Relaxed surfaces of PdSnS (Pca21)

Miller indices refer to the conventional cell with roughly a = 6.1 Å, b = 6.2 Å, c = 6.1 Å. A slab's termination, or an adsorbate's site, needn't be the most stable one. Unless it was free, the lattice is the bulk crystal's, which may come from another functional.

A (010) slab (8 Pd, 8 S and 8 Sn atoms), relaxed in r2SCAN+rVV10:
24
Lattice="6.1224 0 0 0 6.1547 0 0 0 25.0039" pbc="T T F"
S 5.242 0.777 7.168
S 2.181 2.301 7.168
Pd 3.054 0.131 7.882
Pd 6.115 2.946 7.882
Sn 3.706 3.777 8.488
Sn 0.645 5.455 8.488
Sn 3.839 0.726 10.299
Sn 0.778 2.352 10.299
Pd 3.136 3.158 11.035
Pd 0.075 6.074 11.035
S 5.425 3.837 11.669
S 2.364 5.395 11.669
S 5.425 0.76 13.335
S 2.364 2.317 13.335
Pd 3.136 0.08 13.969
Pd 0.075 2.997 13.969
Sn 3.839 3.803 14.705
Sn 0.778 5.429 14.705
Sn 3.706 0.7 16.516
Sn 0.645 2.378 16.516
Pd 3.054 3.209 17.122
Pd 6.115 6.023 17.122
S 5.242 3.854 17.836
S 2.181 5.378 17.836

A (010) slab with CO added as an adsorbate (1 C, 1 O, 8 Pd, 8 S and 8 Sn atoms), relaxed in r2SCAN+rVV10 with the first 12 atoms held:
26
Lattice="6.1224 0 0 0 6.1547 0 0 0 25.0039" pbc="T T F"
S 5.242 0.777 5.918
S 2.181 2.301 5.918
Pd 3.054 0.131 6.632
Pd 6.115 2.946 6.632
Sn 3.706 3.777 7.238
Sn 0.645 5.455 7.238
Sn 3.839 0.726 9.049
Sn 0.778 2.352 9.049
Pd 3.136 3.158 9.785
Pd 0.075 6.074 9.785
S 5.425 3.837 10.419
S 2.364 5.395 10.419
S 5.418 0.755 12.066
S 2.349 2.306 12.077
Pd 3.103 0.058 12.701
Pd 0.073 3.017 12.699
Sn 3.829 3.803 13.406
Sn 0.72 5.466 13.537
Sn 3.686 0.7 15.218
Sn 0.686 2.429 15.215
Pd 3.093 3.213 15.844
Pd 0.004 6.121 16.032
S 5.28 3.837 16.559
S 2.287 5.368 16.639
C 5.706 0.635 17.862
O 5.496 0.927 18.935
